Relaxed point defects in SrLa2Ta2N6 (I4/mmm)

Each is one defect in a periodic cell, named by the atoms that it adds and removes. Nearby atoms may have rearranged, and its site needn't be the most stable one. Unless it was free, the lattice is the bulk crystal's, which may come from another functional.

One N vacancy (La18N53Sr9Ta18, charge +3), loosely relaxed in r2SCAN:
98
Lattice="12.2364 0 0 0 12.2364 0 6.1182 6.1182 10.1844" pbc="T T T"
N 1.847 3.959 1.68
N 10.401 3.955 1.686
N 1.837 12.357 1.681
N 10.395 12.354 1.679
N 6.12 4.04 1.809
N 4.06 6.047 1.802
N 8.18 6.045 1.799
N 12.241 6.155 1.816
N 12.239 10.155 1.819
N 4.06 10.27 1.8
N 8.182 10.262 1.802
N 6.126 12.272 1.815
N 6.122 8.156 1.865
N 4.076 2.034 2.017
N 8.167 2.036 2.043
N 2.065 8.158 1.972
N 10.179 8.156 1.969
Ta 2.19 2.038 2.13
Ta 10.054 2.039 2.132
Ta 2.023 6.079 2.112
Ta 6.117 6.089 2.1
Ta 10.216 6.089 2.107
Ta 2.024 10.229 2.108
Ta 6.119 10.226 2.099
Ta 10.216 10.239 2.109
Ta 6.119 2.041 2.211
La 4.071 8.157 3.634
La 8.165 8.163 3.64
La 12.238 8.152 3.627
La 4.115 4.134 3.734
La 8.123 4.139 3.733
La 4.112 12.177 3.737
La 8.123 12.173 3.736
La 12.229 4.104 3.752
La 12.245 12.214 3.755
N 6.122 6.032 4.013
N 10.18 5.973 4.008
N 14.288 5.961 4.012
N 6.118 10.28 4.013
N 10.192 10.349 4.01
N 14.292 10.346 4.01
N 10.465 14.266 3.999
N 14.033 14.279 4.002
N 6.105 14.281 4.1
N 4.039 4.029 6.144
N 8.196 4.028 6.143
N 4.095 8.163 6.127
N 8.136 8.156 6.128
N 12.239 8.164 6.137
N 4.05 12.284 6.146
N 8.19 12.296 6.144
N 12.233 4.097 6.179
N 12.234 12.218 6.178
La 6.115 6.119 6.525
La 10.205 6.11 6.532
La 14.27 6.111 6.535
La 6.119 10.199 6.525
La 10.197 10.209 6.535
La 14.275 10.209 6.536
La 6.114 14.277 6.549
La 10.233 14.279 6.528
La 14.242 14.275 6.532
Ta 8.16 8.16 8.047
Ta 16.314 8.159 8.046
Ta 12.238 8.159 8.056
Ta 12.236 12.229 8.09
Ta 16.302 12.25 8.059
Ta 8.171 12.253 8.056
Ta 8.171 16.303 8.057
Ta 12.234 16.327 8.092
Ta 16.3 16.303 8.056
N 8.161 6.112 8.305
N 16.308 6.111 8.306
N 8.158 10.21 8.304
N 16.308 10.208 8.312
N 6.117 12.248 8.341
N 6.116 16.309 8.334
N 12.233 6.127 8.38
N 6.117 8.162 8.403
N 10.191 8.163 8.366
N 14.28 8.161 8.371
N 12.234 10.194 8.378
N 10.197 12.236 8.384
N 14.273 12.237 8.381
N 8.159 14.28 8.418
N 12.234 14.279 8.372
N 16.308 14.277 8.416
N 10.196 16.323 8.387
N 14.271 16.322 8.384
Sr 6.119 6.028 10.033
Sr 6.119 10.289 10.038
Sr 10.192 6.12 10.148
Sr 14.281 6.118 10.146
Sr 10.191 10.2 10.147
Sr 14.283 10.2 10.146
Sr 6.115 14.277 10.152
Sr 10.193 14.278 10.169
Sr 14.279 14.278 10.168

One N vacancy (La18N53Sr9Ta18, charge +1), loosely relaxed in r2SCAN:
98
Lattice="12.2364 0 0 0 12.2364 0 6.1182 6.1182 10.1844" pbc="T T T"
Sr 4.065 4.061 0.028
Sr 8.172 4.064 0.029
Sr 12.238 4.076 0.006
Sr 4.063 8.175 0.028
Sr 8.175 8.172 0.026
Sr 12.235 8.162 0.005
Sr 4.075 12.235 0.005
Sr 8.161 12.234 0.006
Sr 12.235 12.236 0.002
N 6.123 4.072 1.723
N 4.078 6.112 1.718
N 8.163 6.114 1.723
N 6.124 8.157 1.719
N 4.081 2.031 1.834
N 8.161 2.029 1.824
N 2.037 4.076 1.834
N 10.206 4.074 1.826
N 2.038 8.155 1.817
N 10.203 8.154 1.834
N 4.08 10.198 1.819
N 8.159 10.198 1.833
N 12.239 2.013 1.884
N 12.239 10.213 1.89
N 2.022 12.232 1.888
N 10.222 12.233 1.885
Ta 6.116 6.12 2.009
N 12.239 6.115 1.966
N 6.12 12.233 1.967
Ta 6.121 2.06 2.131
Ta 2.063 6.119 2.13
Ta 10.176 6.115 2.129
Ta 6.116 10.173 2.13
Ta 2.049 2.047 2.159
Ta 10.189 2.047 2.155
Ta 2.05 10.185 2.156
Ta 10.188 10.186 2.157
La 12.24 12.234 3.58
La 4.113 4.112 3.671
La 8.125 4.11 3.673
La 12.234 4.087 3.66
La 4.11 8.125 3.676
La 8.123 8.128 3.679
La 12.237 8.146 3.658
La 4.086 12.235 3.659
La 8.147 12.235 3.661
N 6.123 6.113 3.951
N 10.04 6.112 4.032
N 14.436 6.127 4.033
N 6.109 10.037 4.033
N 6.127 14.43 4.034
N 10.203 10.203 4.072
N 14.283 10.185 4.071
N 10.208 14.26 4.071
N 14.268 14.27 4.074
N 12.247 4.358 6.139
N 12.227 7.89 6.14
N 4.348 12.248 6.139
N 7.881 12.224 6.14
N 4.118 4.12 6.176
N 8.104 4.135 6.173
N 4.126 8.112 6.174
N 8.112 8.116 6.18
La 6.114 6.12 6.501
La 10.183 6.12 6.487
La 14.292 6.12 6.49
La 6.119 10.182 6.488
La 6.124 14.291 6.489
La 10.141 10.136 6.585
La 14.324 10.148 6.592
La 10.137 14.334 6.591
La 14.325 14.327 6.585
Ta 12.232 8.089 8.033
N 12.23 10.208 8.031
Ta 8.09 12.234 8.032
N 10.203 12.24 8.013
N 14.264 12.241 8.029
Ta 16.382 12.239 8.033
N 12.228 14.269 8.014
Ta 12.238 16.382 8.031
Ta 8.14 8.141 8.096
Ta 16.333 8.139 8.089
Ta 12.236 12.235 8.102
Ta 8.138 16.334 8.087
Ta 16.331 16.333 8.093
N 8.156 6.12 8.426
N 16.307 6.12 8.427
N 6.116 8.165 8.427
N 10.199 8.171 8.37
N 14.267 8.174 8.352
N 8.168 10.204 8.37
N 16.299 10.205 8.351
N 8.165 14.272 8.353
N 16.3 14.274 8.365
N 6.115 16.316 8.425
N 10.2 16.308 8.351
N 14.268 16.304 8.367
N 12.235 6.12 8.534
N 6.115 12.239 8.535

One Sr vacancy (La18N54Sr8Ta18, charge -2), loosely relaxed in r2SCAN:
98
Lattice="12.2364 0 0 0 12.2364 0 6.1182 6.1182 10.1844" pbc="T T T"
Sr 8.156 4.081 -0.001
N 4.091 2.035 1.771
N 8.153 2.034 1.775
N 2.044 4.082 1.774
N 6.123 4.079 1.824
N 10.2 4.082 1.776
N 4.086 6.113 1.828
N 8.156 6.115 1.823
N 12.24 6.113 1.802
N 2.044 8.145 1.781
N 6.124 8.149 1.828
N 10.2 8.146 1.777
N 4.089 10.19 1.775
N 8.152 10.189 1.774
N 6.124 12.233 1.797
N 12.241 2.07 2.028
N 12.238 10.155 2.022
N 2.077 12.234 2.021
N 10.166 12.233 2.019
Ta 2.049 2.044 2.143
Ta 6.119 2.046 2.102
Ta 10.192 2.044 2.144
Ta 2.047 6.115 2.105
Ta 10.189 6.116 2.103
Ta 2.046 10.191 2.144
Ta 6.118 10.19 2.104
Ta 10.19 10.19 2.143
Ta 6.119 6.116 2.154
La 12.236 12.231 3.539
La 12.234 8.135 3.649
La 4.1 12.239 3.648
La 4.065 4.061 3.672
La 8.172 4.06 3.67
La 12.236 4.101 3.651
La 4.067 8.171 3.666
La 8.169 8.174 3.675
La 8.139 12.233 3.651
N 10.201 6.115 4.022
N 14.27 6.112 4.024
N 10.074 10.074 4.045
N 14.399 10.075 4.045
N 6.119 10.208 4.023
N 6.117 14.261 4.021
N 10.074 14.392 4.046
N 14.402 14.398 4.046
N 6.124 6.112 4.068
N 3.955 3.95 6.135
N 8.274 3.956 6.133
N 3.96 8.279 6.13
N 8.276 8.285 6.137
N 12.23 12.242 6.11
N 12.237 4.088 6.156
N 12.234 8.15 6.155
N 4.089 12.246 6.155
N 8.147 12.235 6.157
La 10.217 6.123 6.527
La 14.253 6.119 6.529
La 6.117 10.223 6.527
La 10.181 10.182 6.506
La 14.291 10.188 6.505
La 6.12 14.258 6.525
La 10.181 14.29 6.508
La 14.283 14.288 6.507
La 6.116 6.113 6.64
Ta 8.163 8.165 8.04
Ta 16.308 8.164 8.032
Ta 12.235 12.239 8.024
Ta 8.16 16.309 8.034
Ta 16.308 16.31 8.038
Ta 12.235 8.165 8.073
Ta 8.164 12.238 8.076
Ta 16.308 12.238 8.075
Ta 12.235 16.308 8.075
N 8.19 6.12 8.154
N 16.276 6.12 8.155
N 6.116 8.196 8.155
N 6.115 16.281 8.163
N 12.234 10.204 8.348
N 14.269 12.238 8.35
N 12.232 6.12 8.377
N 10.203 8.161 8.404
N 14.266 8.164 8.399
N 8.154 10.207 8.405
N 16.31 10.207 8.399
N 6.116 12.24 8.381
N 10.198 12.238 8.354
N 8.156 14.27 8.404
N 12.231 14.274 8.359
N 16.311 14.27 8.406
N 10.201 16.318 8.398
N 14.265 16.318 8.403
Sr 10.166 6.119 10.183
Sr 14.306 6.116 10.181
Sr 6.119 10.166 10.182
Sr 10.198 10.199 10.183
Sr 6.117 14.305 10.181
Sr 10.198 14.273 10.181
Sr 14.274 14.273 10.178

One La vacancy (La17N54Sr9Ta18, charge -3), loosely relaxed in r2SCAN:
98
Lattice="12.2364 0 0 0 12.2364 0 6.1182 6.1182 10.1844" pbc="T T T"
Sr 4.063 4.063 0.018
Sr 8.18 4.062 0.015
Sr 12.238 4.07 0.016
Sr 4.064 8.176 0.016
Sr 8.178 8.177 0.014
Sr 12.239 8.165 0.014
Sr 4.073 12.235 0.014
Sr 8.168 12.236 0.015
Sr 12.238 12.235 0.141
N 12.242 6.115 1.731
N 6.122 12.234 1.727
N 4.083 2.051 1.807
N 8.159 2.053 1.811
N 12.24 2.122 1.782
N 2.059 4.075 1.805
N 10.186 4.078 1.81
N 2.059 8.155 1.812
N 10.186 8.154 1.811
N 12.24 10.11 1.784
N 4.084 10.181 1.812
N 8.163 10.177 1.804
N 2.127 12.234 1.782
N 10.113 12.236 1.783
N 6.124 4.073 1.854
N 4.078 6.116 1.85
N 8.165 6.118 1.854
N 6.125 8.16 1.85
Ta 6.12 2.028 2.11
Ta 2.033 6.116 2.109
Ta 10.21 6.116 2.11
Ta 6.121 10.206 2.109
Ta 1.993 1.989 2.178
Ta 10.251 1.988 2.176
Ta 6.121 6.117 2.162
Ta 1.993 10.245 2.179
Ta 10.249 10.246 2.175
La 4.051 4.047 3.625
La 8.195 4.049 3.629
La 4.054 8.181 3.626
La 8.186 8.19 3.634
La 12.236 4.068 3.656
La 12.238 8.168 3.655
La 4.072 12.243 3.653
La 8.158 12.233 3.656
N 10.299 6.122 4.035
N 14.183 6.111 4.034
N 6.121 10.294 4.033
N 6.123 14.179 4.035
N 6.122 6.116 4.059
N 10.031 10.027 4.053
N 14.453 10.026 4.056
N 10.03 14.44 4.054
N 14.446 14.445 4.055
N 12.231 3.946 6.129
N 4.123 4.124 6.142
N 8.117 4.118 6.148
N 4.123 8.123 6.144
N 8.113 8.12 6.148
N 12.238 8.302 6.129
N 3.943 12.235 6.129
N 8.292 12.247 6.131
N 12.235 12.24 6.305
La 6.12 6.12 6.519
La 10.185 6.121 6.536
La 14.294 6.12 6.536
La 6.125 10.187 6.533
La 14.221 10.25 6.473
La 10.255 10.252 6.474
La 10.255 14.222 6.47
La 14.224 14.223 6.476
La 6.12 14.287 6.535
Ta 12.24 8.188 8.039
Ta 8.187 12.239 8.042
Ta 16.291 12.237 8.04
Ta 12.237 16.289 8.04
Ta 16.322 16.319 8.049
Ta 8.157 8.155 8.054
Ta 16.321 8.155 8.051
Ta 8.157 16.319 8.055
N 12.232 6.123 8.23
N 6.117 12.244 8.237
Ta 12.239 12.238 8.175
N 10.197 8.159 8.328
N 14.276 8.157 8.332
N 8.148 10.202 8.327
N 16.319 10.2 8.33
N 8.149 14.28 8.337
N 16.318 14.28 8.328
N 10.196 16.327 8.334
N 14.275 16.329 8.324
N 8.157 6.122 8.372
N 16.31 6.121 8.369
N 6.118 8.167 8.371
N 6.117 16.319 8.374
N 12.235 10.186 8.465
N 10.181 12.242 8.462
N 14.291 12.241 8.461
N 12.234 14.295 8.463

One Ta vacancy (La18N54Sr9Ta17, charge -5), loosely relaxed in r2SCAN:
98
Lattice="12.2364 0 0 0 12.2364 0 6.1182 6.1182 10.1844" pbc="T T T"
N 6.121 4.085 1.737
N 4.089 6.112 1.732
N 8.151 6.115 1.734
N 6.124 8.147 1.727
N 4.086 2.036 1.83
N 8.155 2.037 1.804
N 12.238 2.047 1.848
N 2.045 4.082 1.828
N 10.199 4.081 1.808
N 10.198 8.149 1.823
N 2.045 8.151 1.792
N 4.086 10.193 1.794
N 8.154 10.189 1.817
N 10.189 12.233 1.848
N 12.237 10.183 1.856
N 2.052 12.234 1.854
N 12.239 6.113 1.998
N 6.122 12.234 1.997
Ta 10.194 2.041 2.148
Ta 6.121 2.063 2.117
Ta 2.064 6.122 2.113
Ta 6.117 6.12 2.053
Ta 10.173 6.116 2.112
Ta 2.043 10.193 2.144
Ta 6.115 10.172 2.11
Ta 2.04 2.04 2.157
Ta 10.194 10.195 2.154
La 4.091 4.089 3.667
La 8.146 4.089 3.673
La 12.232 4.08 3.674
La 8.143 8.149 3.671
La 4.089 8.153 3.676
La 12.237 8.155 3.674
La 4.079 12.233 3.674
La 8.158 12.235 3.674
La 12.233 12.237 3.681
N 6.12 6.117 3.959
N 10.041 6.107 4.016
N 14.433 6.139 4.017
N 6.105 10.042 4.013
N 14.317 10.153 4.048
N 6.138 14.427 4.02
N 10.17 10.175 4.059
N 10.175 14.294 4.055
N 14.289 14.296 4.063
N 12.239 12.221 5.958
N 4.2 4.201 6.104
N 8.019 4.221 6.1
N 12.25 4.359 6.116
N 12.213 7.878 6.117
N 4.21 8.028 6.102
N 8.039 8.039 6.107
N 7.885 12.213 6.117
N 4.365 12.253 6.118
La 6.118 6.123 6.508
La 10.156 6.124 6.476
La 14.307 6.121 6.48
La 6.12 10.157 6.475
La 6.121 14.312 6.478
La 10.434 10.439 6.725
La 13.993 10.477 6.738
La 10.457 14.011 6.75
La 14.033 14.041 6.727
Ta 8.15 8.152 8.021
Ta 16.313 8.16 8.01
Ta 8.154 16.319 8.007
Ta 16.32 16.322 8.018
Ta 12.23 8.055 8.052
Ta 8.055 12.231 8.052
Ta 16.422 12.24 8.053
Ta 12.239 16.424 8.051
N 10.163 8.103 8.316
N 14.302 8.095 8.296
N 12.234 9.984 8.335
N 8.093 10.165 8.311
N 16.38 10.17 8.3
N 9.983 12.237 8.343
N 14.49 12.239 8.33
N 8.095 14.308 8.279
N 16.369 14.309 8.309
N 12.236 14.494 8.337
N 10.165 16.379 8.281
N 14.307 16.379 8.304
N 8.128 6.119 8.42
N 16.341 6.12 8.406
N 6.116 8.13 8.409
N 6.116 16.343 8.419
N 12.231 6.12 8.712
N 6.121 12.241 8.712
Sr 6.117 6.118 10.149
Sr 10.247 10.249 10.103
Sr 14.226 10.247 10.109
Sr 10.247 14.226 10.117
Sr 14.225 14.225 10.104
Sr 10.14 6.119 10.157
Sr 14.326 6.121 10.157
Sr 6.116 10.145 10.158
Sr 6.117 14.33 10.158

One interstitial N atom (La18N55Sr9Ta18, charge +1), loosely relaxed in r2SCAN:
100
Lattice="12.2364 0 0 0 12.2364 0 6.1182 6.1182 10.1844" pbc="T T T"
Sr 0.006 0.006 0.007
Sr 4.077 4.077 0.004
Sr 12.224 4.098 0.004
Sr 4.098 12.222 0.002
N 8.039 6.237 1.422
N 6.244 8.032 1.42
N 8.148 2.006 1.772
N 6.107 4.041 1.818
N 10.088 4.138 1.807
N 4.046 6.1 1.819
N 2.013 8.142 1.767
N 10.215 8.175 1.784
N 4.144 10.082 1.819
N 8.183 10.209 1.776
N 12.259 10.201 1.847
N 10.209 12.255 1.845
N 4.081 2.008 1.87
N 12.214 2.06 1.855
N 2.016 4.077 1.869
N 2.067 12.207 1.862
N 12.2 6.1 1.96
N 7.46 7.449 2.027
N 6.106 12.194 1.956
Ta 2.044 2.042 2.147
Ta 6.133 2.048 2.147
Ta 10.175 2.073 2.112
Ta 6.015 6.013 2.148
Ta 2.05 6.132 2.146
Ta 10.198 6.175 2.105
Ta 2.075 10.171 2.115
Ta 6.182 10.195 2.104
Ta 10.224 10.221 2.098
La 12.216 4.091 3.645
La 4.091 12.219 3.643
La 12.242 12.238 3.64
La 4.069 4.065 3.703
La 8.159 4.072 3.721
La 4.081 8.154 3.718
La 12.275 8.181 3.658
La 8.184 12.276 3.658
La 8.376 8.383 3.923
N 9.991 6.178 4.006
N 6.197 9.993 4.007
N 14.323 10.095 4.03
N 10.209 10.211 4.026
N 10.115 14.322 4.028
N 5.98 5.965 4.06
N 14.335 6.198 4.052
N 6.192 14.327 4.052
N 14.265 14.268 4.054
N 4.101 4.101 6.136
N 12.206 4.248 6.112
N 12.124 12.136 6.105
N 4.247 12.194 6.113
N 8.174 4.159 6.167
N 12.182 8.139 6.159
N 4.161 8.189 6.164
N 8.143 12.197 6.159
N 8.132 8.111 6.271
La 6.13 6.132 6.515
La 10.184 6.142 6.532
La 14.277 6.134 6.533
La 6.142 10.183 6.535
La 14.283 10.198 6.54
La 6.14 14.278 6.532
La 10.19 14.286 6.537
La 14.296 14.298 6.522
La 10.232 10.227 6.579
Ta 12.246 12.245 8.006
Ta 16.352 12.231 8.022
Ta 16.34 16.341 8.036
Ta 12.231 16.353 8.021
Ta 12.227 8.16 8.078
Ta 16.336 8.167 8.079
Ta 8.161 12.23 8.078
Ta 8.167 16.334 8.082
Ta 8.159 8.156 8.169
N 14.294 12.26 8.177
N 12.252 14.297 8.177
N 14.285 8.176 8.312
N 8.168 14.289 8.32
N 16.337 14.288 8.291
N 14.285 16.341 8.292
N 12.248 6.137 8.43
N 16.322 6.133 8.374
N 10.206 8.172 8.433
N 8.166 10.208 8.42
N 12.246 10.208 8.37
N 16.314 10.212 8.368
N 6.134 12.252 8.43
N 10.204 12.251 8.371
N 6.129 16.328 8.376
N 10.21 16.319 8.366
N 8.174 6.119 8.464
N 6.119 8.179 8.457
Sr 14.362 14.361 10.004
Sr 14.253 10.213 10.147
Sr 10.214 14.253 10.149
Sr 14.291 6.127 10.171
Sr 6.129 14.292 10.17

One interstitial N atom (La18N55Sr9Ta18, charge +3), loosely relaxed in r2SCAN:
100
Lattice="12.2364 0 0 0 12.2364 0 6.1182 6.1182 10.1844" pbc="T T T"
Sr 4.092 12.219 0
N 7.948 6.322 1.462
N 6.327 7.942 1.471
N 6.136 4.02 1.717
N 4.027 6.124 1.718
N 8.137 2 1.798
N 12.214 2.066 1.838
N 10.057 4.15 1.798
N 2.008 8.131 1.795
N 10.204 8.153 1.761
N 4.157 10.046 1.804
N 8.16 10.19 1.757
N 2.075 12.209 1.842
N 4.087 2.022 1.858
N 2.03 4.081 1.853
N 7.519 7.509 1.878
N 12.254 10.194 1.854
N 10.2 12.25 1.855
N 12.195 6.093 2.028
N 6.104 12.19 2.024
Ta 2.035 2.033 2.122
Ta 10.171 2.073 2.116
Ta 5.895 5.891 2.077
Ta 10.228 6.163 2.142
Ta 2.075 10.169 2.115
Ta 6.169 10.224 2.143
Ta 10.216 10.214 2.094
Ta 6.127 2.015 2.164
Ta 2.017 6.124 2.162
La 12.244 12.235 3.649
La 12.226 4.052 3.675
La 12.27 8.205 3.689
La 4.056 12.218 3.673
La 8.209 12.274 3.691
La 4.013 4.017 3.753
La 8.152 4.053 3.764
La 4.062 8.147 3.764
La 8.389 8.38 3.927
N 5.997 5.984 3.985
N 9.964 6.174 4.022
N 6.193 9.962 4.023
N 14.332 10.121 4.023
N 10.192 10.191 4.022
N 10.136 14.329 4.025
N 14.27 14.272 4.034
N 14.395 6.164 4.054
N 6.165 14.39 4.056
N 4.111 4.114 6.129
N 12.208 4.174 6.125
N 4.172 12.214 6.125
N 12.236 12.241 6.135
N 8.172 4.139 6.167
N 12.214 8.121 6.157
N 4.137 8.176 6.167
N 8.123 12.218 6.162
N 8.124 8.117 6.251
La 6.133 6.138 6.499
La 10.182 6.141 6.549
La 14.285 6.139 6.538
La 14.289 10.207 6.541
La 6.146 14.283 6.543
La 10.199 14.292 6.543
La 14.282 14.286 6.499
La 6.134 10.187 6.553
La 10.238 10.229 6.601
Ta 16.352 12.238 8.039
Ta 12.262 12.261 8.047
Ta 12.237 16.352 8.039
Ta 16.351 16.355 8.028
Ta 12.236 8.159 8.072
Ta 16.334 8.168 8.081
Ta 8.158 12.24 8.077
Ta 8.167 16.334 8.081
Ta 8.153 8.152 8.153
N 14.287 8.183 8.346
N 12.245 10.217 8.336
N 10.213 12.251 8.335
N 14.31 12.267 8.307
N 12.263 14.313 8.307
N 16.36 14.303 8.283
N 14.298 16.368 8.286
N 8.178 6.123 8.44
N 12.246 6.135 8.431
N 16.332 6.14 8.367
N 6.122 8.183 8.437
N 10.208 8.172 8.401
N 8.167 10.211 8.393
N 16.32 10.215 8.358
N 6.131 12.253 8.434
N 8.175 14.292 8.353
N 6.134 16.338 8.364
N 10.211 16.326 8.358
Sr 14.422 14.426 9.87
Sr 14.266 10.194 10.123
Sr 10.193 14.263 10.123
Sr 6.124 6.124 10.177
Sr 14.297 6.13 10.159
Sr 10.161 10.16 10.163
Sr 18.339 10.21 10.182
Sr 6.132 14.301 10.159

One interstitial N atom (La18N55Sr9Ta18, charge -1), loosely relaxed in r2SCAN:
100
Lattice="12.2364 0 0 0 12.2364 0 6.1182 6.1182 10.1844" pbc="T T T"
Sr 4.078 0.011 0.007
Sr 8.13 0.007 0.005
Sr 12.22 0.013 0.021
Sr 12.226 4.089 0.005
Sr 12.222 8.169 0.004
N 2.029 4.097 1.748
N 10.192 4.096 1.747
N 4.084 2.045 1.796
N 8.135 2.046 1.777
N 6.111 4.095 1.766
N 4.075 6.123 1.792
N 8.142 6.126 1.792
N 2.028 8.152 1.754
N 6.109 8.154 1.768
N 10.192 8.15 1.762
N 4.081 10.201 1.79
N 8.134 10.196 1.777
N 12.226 2.033 1.946
N 12.228 6.123 1.892
N 6.111 12.243 1.911
N 12.224 10.215 1.952
N 2.052 12.244 1.977
N 10.164 12.243 1.965
Ta 6.11 2.072 2.124
Ta 10.155 2.082 2.148
Ta 2.047 6.127 2.104
Ta 6.106 6.127 2.097
Ta 10.165 6.123 2.105
Ta 6.106 10.183 2.119
Ta 2.056 2.084 2.152
Ta 2.054 10.173 2.158
Ta 10.152 10.173 2.15
La 12.223 12.247 3.624
La 4.082 4.109 3.68
La 8.137 4.105 3.685
La 12.223 4.117 3.657
La 4.078 8.148 3.681
La 8.13 8.148 3.687
La 12.222 8.135 3.652
La 4.082 12.249 3.655
La 8.129 12.244 3.662
N 6.11 6.126 4.013
N 10.125 6.118 4.022
N 14.326 6.118 4.022
N 10.045 10.027 4.044
N 14.394 10.014 4.048
N 6.113 10.138 4.035
N 6.122 14.35 4.04
N 10.048 14.466 4.042
N 14.389 14.483 4.045
N 12.964 12.242 6.036
N 11.483 12.261 6.027
N 12.219 4.234 6.133
N 12.207 8.016 6.132
N 4.148 4.184 6.18
N 8.059 4.198 6.18
N 4.149 8.058 6.174
N 8.07 8.068 6.181
N 8.045 12.242 6.166
N 4.163 12.268 6.161
La 6.106 6.127 6.5
La 10.182 6.13 6.517
La 14.261 6.128 6.522
La 6.105 10.21 6.546
La 10.104 10.189 6.536
La 14.336 10.19 6.544
La 6.103 14.289 6.55
La 10.108 14.311 6.537
La 14.337 14.307 6.537
Ta 12.225 12.247 7.921
Ta 12.218 8.152 8.036
Ta 12.223 16.337 8.036
Ta 8.127 8.14 8.097
Ta 16.319 8.14 8.089
Ta 8.135 12.247 8.087
Ta 16.31 12.251 8.082
Ta 8.123 16.356 8.095
Ta 16.322 16.354 8.096
N 12.223 10.224 8.227
N 12.217 14.27 8.241
N 14.26 8.17 8.337
N 8.111 10.187 8.331
N 16.33 10.187 8.317
N 8.109 14.312 8.324
N 16.323 14.312 8.345
N 10.178 16.329 8.344
N 14.259 16.328 8.338
N 12.218 6.128 8.438
N 10.181 8.174 8.358
N 14.308 12.246 8.411
N 10.133 12.25 8.41
N 8.152 6.133 8.499
N 16.287 6.129 8.492
N 6.102 8.146 8.455
N 6.101 12.25 8.482
N 6.103 16.356 8.468
Sr 10.188 10.218 10.171
Sr 14.26 10.215 10.173
Sr 10.188 14.276 10.172
Sr 14.257 14.274 10.167

One interstitial N atom (La18N55Sr9Ta18, charge -3), loosely relaxed in r2SCAN:
100
Lattice="12.2364 0 0 0 12.2364 0 6.1182 6.1182 10.1844" pbc="T T T"
Sr 0.002 4.074 -0.001
N 10.199 4.067 1.721
N 4.077 10.188 1.719
N 4.08 2.024 1.806
N 8.163 2.017 1.821
N 12.232 2.017 1.823
N 2.034 4.071 1.796
N 6.128 4.072 1.799
N 4.08 6.124 1.79
N 8.158 6.114 1.832
N 12.236 6.112 1.846
N 2.027 8.155 1.84
N 6.131 8.155 1.829
N 2.032 12.227 1.822
N 6.123 12.227 1.826
Ta 10.201 10.204 1.935
N 10.201 8.091 1.984
N 8.105 10.198 1.989
N 12.285 10.193 1.987
N 10.199 12.273 1.994
Ta 2.042 2.037 2.125
Ta 6.118 2.036 2.129
Ta 10.196 2.068 2.138
Ta 2.044 6.109 2.132
Ta 6.115 6.111 2.129
Ta 10.193 6.08 2.136
Ta 2.074 10.192 2.141
Ta 6.085 10.19 2.139
La 12.174 8.21 3.641
La 8.2 12.187 3.639
La 12.202 12.192 3.638
La 4.077 4.079 3.726
La 8.166 4.069 3.675
La 12.23 4.07 3.674
La 4.084 8.162 3.672
La 8.218 8.215 3.652
La 4.08 12.214 3.674
N 6.083 6.077 4.041
N 14.318 6.076 4.042
N 6.104 14.286 4.039
N 14.287 14.279 4.035
N 10.187 5.962 4.053
N 10.174 10.128 4.087
N 5.967 10.2 4.053
N 14.422 10.208 4.056
N 10.2 14.415 4.051
N 4.067 4.023 6.091
N 8.3 4.087 6.126
N 12.078 4.075 6.122
N 8.162 8.168 6.149
N 12.21 8.182 6.141
N 4.091 8.296 6.125
N 4.074 12.082 6.123
N 8.191 12.198 6.137
N 12.198 12.195 6.135
La 10.198 10.183 6.448
La 6.081 6.075 6.536
La 10.193 6.111 6.505
La 14.316 6.067 6.543
La 6.103 10.193 6.5
La 14.284 10.196 6.506
La 6.065 14.326 6.539
La 10.193 14.275 6.5
La 14.327 14.328 6.536
Ta 12.231 8.156 8.049
Ta 16.315 8.19 8.04
Ta 8.159 12.229 8.047
Ta 12.231 12.228 8.047
Ta 16.312 12.201 8.038
Ta 8.189 16.309 8.04
Ta 12.201 16.307 8.037
Ta 8.157 8.155 8.059
N 16.313 6.16 8.188
N 16.317 14.216 8.186
N 6.164 16.314 8.195
N 14.221 16.318 8.186
Ta 16.319 16.322 8.241
N 12.238 6.111 8.342
N 14.278 8.141 8.34
N 6.114 12.233 8.342
N 14.275 12.239 8.346
N 8.144 14.274 8.347
N 12.24 14.273 8.345
N 8.146 6.109 8.358
N 6.112 8.142 8.362
N 10.194 8.147 8.383
N 8.146 10.192 8.38
N 12.244 10.193 8.387
N 10.195 12.242 8.384
N 16.312 10.19 8.46
N 10.193 16.312 8.456
Sr 10.197 10.194 10.183
Sr 14.272 10.193 10.182
Sr 10.196 14.268 10.181
Sr 14.345 14.333 10.18
Sr 18.283 14.326 10.18
N 16.297 16.279 10.18
Sr 14.329 18.287 10.182
Sr 18.303 18.294 10.181
Sr 10.195 18.351 10.182
